Relaxed crystal structures

Cs2RhH5 (P4/mmm), relaxed in r2SCAN:
{"group": "P4/mmm", "cell": {"a": 6.652, "c": 3.633}, "sites": [["Cs", "2e", 0, 0.5, 0.5], ["Rh", "1a", 0, 0, 0], ["H", "1b", 0, 0, 0.5], ["H", "4j", 0.1775, 0.1775, 0]]}

Rb2RhInH6 (Fm-3m), relaxed in r2SCAN:
{"group": "Fm-3m", "cell": {"a": 8.36}, "sites": [["Rb", "8c", 0.25, 0.25, 0.25], ["In", "4b", 0.5, 0.5, 0.5], ["Rh", "4a", 0, 0, 0], ["H", "24e", 0.2024, 0, 0]]}

K2RhInH6 (Fm-3m), relaxed in r2SCAN:
{"group": "Fm-3m", "cell": {"a": 8.093}, "sites": [["K", "8c", 0.25, 0.25, 0.25], ["In", "4b", 0.5, 0.5, 0.5], ["Rh", "4a", 0, 0, 0], ["H", "24e", 0.2089, 0, 0]]}

Na2RhGaH6 (Fm-3m), relaxed in r2SCAN:
{"group": "Fm-3m", "cell": {"a": 7.329}, "sites": [["Na", "8c", 0.25, 0.25, 0.25], ["Ga", "4b", 0.5, 0.5, 0.5], ["Rh", "4a", 0, 0, 0], ["H", "24e", 0.2319, 0, 0]]}

K2RhGaH6 (Fm-3m), relaxed in r2SCAN:
{"group": "Fm-3m", "cell": {"a": 7.887}, "sites": [["K", "8c", 0.25, 0.25, 0.25], ["Ga", "4b", 0.5, 0.5, 0.5], ["Rh", "4a", 0, 0, 0], ["H", "24e", 0.2152, 0, 0]]}

Na2CoInH6 (Fm-3m), relaxed in r2SCAN:
{"group": "Fm-3m", "cell": {"a": 7.48}, "sites": [["Na", "8c", 0.25, 0.25, 0.25], ["In", "4b", 0.5, 0.5, 0.5], ["Co", "4a", 0, 0, 0], ["H", "24e", 0.2096, 0, 0]]}
